Relaxed point defects in La2CuIn3 (P3m1)

Each is one defect in a periodic cell, named by the atoms that it adds and removes. Nearby atoms may have rearranged, and its site needn't be the most stable one. Unless it was free, the lattice is the bulk crystal's, which may come from another functional.

One La vacancy (Cu8In24La15), relaxed in r2SCAN:
47
Lattice="4.8262 8.3592 0 4.8262 -8.3592 0 0 0 -15.9534" pbc="T T T"
La 0 0 -15.874
La 4.826 0.117 -15.868
La 2.514 4.121 -15.868
La 7.138 4.121 -15.868
Cu 4.826 -5.52 -14.532
Cu 2.459 -1.42 -14.532
Cu 7.193 -1.42 -14.532
In 4.826 -2.786 -14.072
Cu 4.826 2.786 -14.11
In 2.211 1.277 -13.791
In 7.441 1.277 -13.791
In 4.826 5.806 -13.791
La 2.416 -4.178 -12.268
La 7.237 -4.178 -12.268
La 4.826 -0.003 -12.268
In 2.273 1.312 -10.657
In 7.38 1.312 -10.657
In 4.826 5.735 -10.657
In 4.826 -2.786 -10.502
In 4.826 2.786 -9.965
In 4.826 -5.548 -9.66
In 2.434 -1.405 -9.66
In 7.218 -1.405 -9.66
La 0 0 -8.027
La 4.826 0.089 -8.026
La 2.49 4.135 -8.026
La 7.162 4.135 -8.026
Cu 4.826 -5.566 -6.565
Cu 2.419 -1.397 -6.565
Cu 7.233 -1.397 -6.565
Cu 4.826 2.786 -6.338
In 4.826 -2.786 -6.169
In 2.404 1.388 -6.017
In 7.249 1.388 -6.017
In 4.826 5.584 -6.017
La 2.453 -4.157 -4.316
La 7.2 -4.157 -4.316
La 0 0 -4.311
La 4.826 -0.046 -4.316
In 2.399 1.385 -2.574
In 7.254 1.385 -2.574
In 4.826 5.59 -2.574
In 4.826 -2.786 -2.502
In 4.826 2.786 -1.86
In 4.826 -5.558 -1.653
In 2.426 -1.401 -1.653
In 7.226 -1.401 -1.653

One Cu vacancy (Cu7In24La16), relaxed in r2SCAN:
47
Lattice="4.8262 8.3592 0 4.8262 -8.3592 0 0 0 -15.9534" pbc="T T T"
La 4.826 -8.255 -15.936
La 2.503 -4.232 -15.936
La 7.149 -4.232 -15.936
La 4.826 0 -15.944
Cu 2.408 -1.396 -14.474
Cu 7.244 -1.396 -14.474
Cu 4.826 2.792 -14.474
In 4.826 5.573 -14.097
In 4.826 -2.715 -13.963
In 2.475 1.358 -13.963
In 7.178 1.358 -13.963
La 2.442 4.196 -12.298
La 7.211 4.196 -12.298
La 4.826 8.326 -12.298
La 4.826 0 -12.193
In 4.826 -2.806 -10.549
In 2.396 1.403 -10.549
In 7.256 1.403 -10.549
In 4.826 5.573 -10.541
In 4.826 -5.573 -9.706
In 2.415 -1.392 -9.692
In 7.237 -1.392 -9.692
In 4.826 2.784 -9.692
La 4.826 -8.354 -7.974
La 2.418 -4.182 -7.974
La 7.235 -4.182 -7.974
La 4.826 0 -7.964
Cu 4.826 -5.573 -6.495
Cu 2.412 -1.394 -6.516
Cu 7.24 -1.394 -6.516
Cu 4.826 2.788 -6.516
In 4.826 -2.784 -6.028
In 2.415 1.392 -6.028
In 7.238 1.392 -6.028
In 4.826 5.573 -6.047
La 4.826 0 -4.312
La 2.422 4.185 -4.309
La 7.23 4.185 -4.309
La 4.826 8.348 -4.309
In 4.826 -2.774 -2.586
In 2.424 1.387 -2.586
In 7.229 1.387 -2.586
In 4.826 5.573 -2.543
In 4.826 -5.573 -1.87
In 2.399 -1.402 -1.684
In 7.254 -1.402 -1.684
In 4.826 2.803 -1.684

One In vacancy (Cu8In23La16), relaxed in r2SCAN:
47
Lattice="4.8262 8.3592 0 4.8262 -8.3592 0 0 0 -15.9534" pbc="T T T"
La 4.826 -8.349 -15.932
La 2.422 -4.185 -15.932
La 7.231 -4.185 -15.932
La 4.826 0 -15.907
Cu 4.826 -5.573 -14.429
Cu 2.415 -1.392 -14.419
Cu 7.237 -1.392 -14.419
Cu 4.826 2.784 -14.419
In 4.826 -2.783 -13.953
In 2.416 1.391 -13.953
In 7.236 1.391 -13.953
In 4.826 5.573 -13.956
La 4.826 -8.345 -12.243
La 2.426 -4.187 -12.243
La 7.227 -4.187 -12.243
La 4.826 0 -12.204
In 4.826 5.573 -10.5
In 4.826 -2.922 -10.425
In 2.296 1.461 -10.425
In 7.357 1.461 -10.425
In 2.438 -1.379 -9.722
In 7.214 -1.379 -9.722
In 4.826 2.758 -9.722
La 4.826 -8.237 -8.08
La 2.519 -4.241 -8.08
La 7.133 -4.241 -8.08
La 4.826 0 -8.003
Cu 2.386 -1.409 -6.646
Cu 7.267 -1.409 -6.646
Cu 4.826 2.818 -6.646
In 4.826 5.573 -6.274
Cu 4.826 -5.573 -6.111
In 4.826 -2.771 -6.05
In 2.426 1.386 -6.05
In 7.226 1.386 -6.05
La 2.48 4.218 -4.37
La 7.172 4.218 -4.37
La 4.826 8.282 -4.37
La 4.826 0 -4.322
In 4.826 -2.801 -2.619
In 2.401 1.4 -2.619
In 7.252 1.4 -2.619
In 4.826 5.573 -2.538
In 4.826 -5.573 -1.766
In 2.424 -1.387 -1.735
In 7.228 -1.387 -1.735
In 4.826 2.773 -1.735
